Relaxed structures: I222 Ag2BaSnSe4(001) on F-43m BN(110)

1 cell of Ag2BaSnSe4(001) on 6 of BN(110), with [100] along [001]; the film is strained by +2.4% and +1.1% in the plane and −1.6% along its normal. The learned potential PET-MAD placed the film on the substrate, for up to three pairs of terminations. DFT then relaxed up to 6 Å on each side of the interface, with the rest of the substrate held and the rest of the film rigid, and the same atoms of each slab alone.

The strained slab of I222 Ag2BaSnSe4(001) alone (12 Ag, 6 Ba, 24 Se and 6 Sn atoms), relaxed in r2SCAN+rVV10:
48
Lattice="0 7.2211 0 -7.6592 0 0 0 0 38.4" pbc="T T F"
Se -2.357 0.8 7.496
Se -5.326 4.013 7.496
Ag -3.841 6.018 7.674
Sn -3.84 2.408 8.797
Ba -0.01 6.022 9.037
Se -5.326 0.945 10.312
Se -2.35 3.874 10.307
Ag -3.836 6.022 10.567
Ag -0.015 2.414 11.508
Se -1.496 0.285 11.616
Se -6.179 4.534 11.615
Ba -3.836 2.411 13.038
Sn -0.005 6.022 13.034
Se -6.18 0.29 14.473
Ag -0.008 2.413 14.514
Se -1.492 4.537 14.474
Se -2.349 0.917 15.708
Se -5.324 3.905 15.709
Ag -3.838 6.022 15.66
Sn -3.835 2.411 17.142
Ba -0.007 6.022 17.147
Se -5.322 0.926 18.583
Se -2.35 3.9 18.582
Ag -3.838 6.023 18.622
Se -1.494 0.294 19.817
Ag -0.009 2.412 19.769
Se -6.178 4.527 19.816
Ba -3.836 2.411 21.256
Sn -0.005 6.022 21.251
Se -6.18 0.29 22.691
Ag -0.008 2.413 22.731
Se -1.492 4.537 22.692
Se -2.349 0.917 23.925
Se -5.324 3.905 23.926
Ag -3.838 6.022 23.878
Sn -3.835 2.411 25.36
Ba -0.007 6.022 25.364
Se -5.333 0.929 26.786
Se -2.341 3.901 26.785
Ag -3.836 6.027 26.884
Ag -0.006 2.417 27.85
Se -1.501 0.261 28.07
Se -6.171 4.573 28.073
Ba -3.84 2.414 29.331
Sn -0.01 6.027 29.595
Ag -0.016 2.425 30.752
Se -6.182 0.424 30.889
Se -1.504 4.426 30.899
